Relaxed crystal structures

SnB2O4 (Pbcn), relaxed in r2SCAN:
{"group": "Pbcn", "cell": {"a": 12.459, "b": 4.421, "c": 5.865}, "sites": [["Sn", "4c", 0, 0.2624, 0.25], ["B", "8d", 0.1994, 0.8651, 0.1256], ["O", "8d", 0.1023, 0.9574, 0.0493], ["O", "8d", 0.2838, 0.0596, 0.167]]}

GeB2O4 (Pbcn), relaxed in r2SCAN:
{"group": "Pbcn", "cell": {"a": 12.029, "b": 4.399, "c": 5.769}, "sites": [["Ge", "4c", 0, 0.2226, 0.25], ["B", "8d", 0.197, 0.8402, 0.1647], ["O", "8d", 0.0951, 0.9312, 0.0913], ["O", "8d", 0.2848, 0.0339, 0.2033]]}

SnB4O7 (P2/c), relaxed in r2SCAN:
{"group": "P2/c", "cell": {"a": 10.076, "b": 4.388, "c": 6.064, "beta": 103.9}, "sites": [["Sn", "2e", 0, 0.2558, 0.25], ["B", "4g", 0.2532, 0.8479, 0.2277], ["B", "4g", 0.3792, 0.3419, 0.2775], ["O", "4g", 0.129, 0.9443, 0.1088], ["O", "4g", 0.3621, 0.0381, 0.3111], ["O", "4g", 0.2726, 0.5377, 0.2718], ["O", "2f", 0.5, 0.4579, 0.25]]}

SnB4O7 (Cc), relaxed in r2SCAN:
{"group": "Cc", "cell": {"a": 15.626, "b": 6.552, "c": 5.944, "beta": 91.67}, "sites": [["Sn", "4a", 0, 0.1738, 0.25], ["B", "4a", 0.1516, 0.8801, 0.1691], ["B", "4a", 0.2945, -0.0185, 0.2865], ["B", "4a", 0.2564, 0.6279, 0.2693], ["B", "4a", 0.3557, 0.3341, 0.336], ["O", "4a", 0.0732, 0.9352, 0.0943], ["O", "4a", 0.214, 0.0304, 0.2075], ["O", "4a", 0.1743, 0.6788, 0.207], ["O", "4a", 0.3166, 0.7784, 0.3138], ["O", "4a", 0.3556, 0.1221, 0.3394], ["O", "4a", 0.2793, 0.4277, 0.2736], ["O", "4a", 0.4269, 0.4333, 0.4074]]}

SnB4O7 (P2/c), relaxed in r2SCAN:
{"group": "P2/c", "cell": {"a": 15.667, "b": 6.555, "c": 5.944, "beta": 91.98}, "sites": [["Sn", "2e", 0, 0.173, 0.25], ["Sn", "2f", 0.5, 0.6736, 0.25], ["B", "4g", 0.1511, 0.8807, 0.1683], ["B", "4g", 0.2933, 0.9817, 0.2888], ["B", "4g", 0.2556, 0.628, 0.2684], ["B", "4g", 0.3549, 0.3343, 0.3353], ["O", "4g", 0.0726, 0.9368, 0.0927], ["O", "4g", 0.2126, 0.0311, 0.2102], ["O", "4g", 0.1735, 0.6792, 0.2034], ["O", "4g", 0.315, 0.7788, 0.3163], ["O", "4g", 0.3541, 0.1222, 0.3414], ["O", "4g", 0.2784, 0.4282, 0.2726], ["O", "4g", 0.4263, 0.4325, 0.4043]]}

GeB4O7 (P2/c), relaxed in r2SCAN:
{"group": "P2/c", "cell": {"a": 15.365, "b": 6.55, "c": 5.867, "beta": 91.16}, "sites": [["Ge", "2e", 0, 0.1405, 0.25], ["Ge", "2f", 0.5, 0.6389, 0.25], ["B", "4g", 0.15, 0.8777, 0.1764], ["B", "4g", 0.2952, 0.9775, 0.2892], ["B", "4g", 0.2557, 0.6249, 0.2739], ["B", "4g", 0.3569, 0.3299, 0.3327], ["O", "4g", 0.0693, 0.9346, 0.1048], ["O", "4g", 0.2131, 0.0275, 0.211], ["O", "4g", 0.1719, 0.6764, 0.2129], ["O", "4g", 0.3168, 0.7746, 0.3181], ["O", "4g", 0.3571, 0.1187, 0.3397], ["O", "4g", 0.2786, 0.4242, 0.2779], ["O", "4g", 0.4302, 0.4303, 0.3956]]}

SnB4O7 (P-1), relaxed in r2SCAN:
{"group": "P-1", "cell": {"a": 8.646, "b": 6.608, "c": 6.02, "alpha": 83.57, "beta": 92.37, "gamma": 68.71}, "sites": [["Sn", "2i", 0.0019, 0.175, 0.2348], ["B", "2i", 0.306, 0.7588, 0.1738], ["B", "2i", 0.5804, 0.7233, 0.3137], ["B", "2i", 0.5276, 0.4055, 0.2414], ["B", "2i", 0.7097, 1.0078, 0.3407], ["O", "2i", 0.1473, 0.8814, 0.1017], ["O", "2i", 0.4146, 0.8491, 0.2602], ["O", "2i", 0.3685, 0.5361, 0.1558], ["O", "2i", 0.6326, 0.4971, 0.3281], ["O", "2i", 0.6987, 0.8041, 0.3619], ["O", "2i", 0.5728, 0.1859, 0.2409], ["O", "2i", 0.8553, 0.0205, 0.4136]]}

GeB4O7 (P-1), relaxed in r2SCAN:
{"group": "P-1", "cell": {"a": 8.402, "b": 6.576, "c": 6.384, "alpha": 77.38, "beta": 85.09, "gamma": 68.38}, "sites": [["Ge", "2i", 0.0409, 0.1427, 0.2808], ["B", "2i", 0.3218, 0.7549, 0.2139], ["B", "2i", 0.6073, 0.7096, 0.3047], ["B", "2i", 0.5519, 0.4005, 0.2347], ["B", "2i", 0.7303, -0.0028, 0.3312], ["O", "2i", 0.1574, 0.8814, 0.1788], ["O", "2i", 0.4368, 0.8377, 0.2793], ["O", "2i", 0.3851, 0.5342, 0.1872], ["O", "2i", 0.6628, 0.4862, 0.2963], ["O", "2i", 0.7268, 0.7883, 0.3474], ["O", "2i", 0.5999, 0.1796, 0.2284], ["O", "2i", 0.8668, 0.0137, 0.4195]]}
